Relaxed structures from a DFT study of a free-standing 1 nm diameter [100] nanowire of CuAl2 (I4/mcm); 33 atoms per repeat

They can include metastable forms, forms that only their symmetry keeps from distorting, and reference structures, such as a clean host or a free molecule. Many lattices were held, and may come from another functional.

A wire (22 Al and 11 Cu atoms), relaxed in PBEsol:
33
Lattice="5.995 0 0 0 20.8 0 0 -10.4 18.0133" pbc="T F F"
Al 4.531 3.711 4.858
Al 1.463 6.689 4.858
Al 0.989 3.959 5.664
Al 5.006 6.442 5.665
Cu 2.997 5.2 6.253
Cu 2.988 2.709 6.495
Cu 3.006 7.691 6.494
Al 1.115 1.477 7.436
Al 4.88 8.924 7.437
Al 4.963 3.96 7.491
Al 1.032 6.44 7.492
Al 4.083 1.436 8.281
Al 1.912 8.964 8.281
Al 1.967 3.978 8.392
Al 4.028 6.422 8.392
Cu 0.059 0.327 9.243
Cu 5.937 10.074 9.244
Cu 0.013 2.784 9.427
Cu 5.982 7.616 9.428
Cu 0 5.2 9.458
Al 3.943 3.967 10.119
Al 2.052 6.433 10.119
Al 2.044 1.423 10.205
Al 3.951 8.977 10.205
Al 4.763 1.236 11.043
Al 1.233 9.164 11.043
Al 1.222 3.851 11.26
Al 4.773 6.548 11.26
Cu 3.172 2.663 12.086
Cu 2.824 7.736 12.086
Cu 2.997 5.2 12.156
Al 5.055 4.087 12.675
Al 0.94 6.314 12.675

A wire (22 Al and 11 Cu atoms), relaxed in r2SCAN:
33
Lattice="5.995 0 0 0 20.8 0 0 -10.4 18.0133" pbc="T F F"
Al 4.542 3.64 4.882
Al 1.453 6.761 4.882
Al 0.959 4.033 5.677
Al 5.036 6.368 5.677
Cu 2.998 5.2 6.246
Cu 2.959 2.699 6.466
Cu 3.036 7.701 6.467
Al 1.199 1.397 7.505
Al 4.936 3.974 7.499
Al 1.059 6.426 7.498
Al 4.794 9.006 7.506
Al 4.058 1.477 8.302
Al 1.937 8.923 8.303
Al 1.93 3.929 8.37
Al 4.064 6.472 8.37
Cu 0.032 0.305 9.254
Cu 5.963 10.094 9.256
Cu 5.966 2.775 9.456
Cu 0 5.199 9.472
Cu 0.029 7.625 9.453
Al 3.906 3.96 10.104
Al 2.089 6.44 10.104
Al 2.009 1.432 10.215
Al 3.985 8.969 10.215
Al 4.673 1.16 11.015
Al 1.321 9.237 11.017
Al 1.274 3.869 11.213
Al 4.723 6.531 11.213
Cu 3.185 2.657 12.102
Cu 2.811 7.742 12.102
Cu 2.998 5.2 12.201
Al 5.092 4.072 12.587
Al 0.904 6.327 12.588
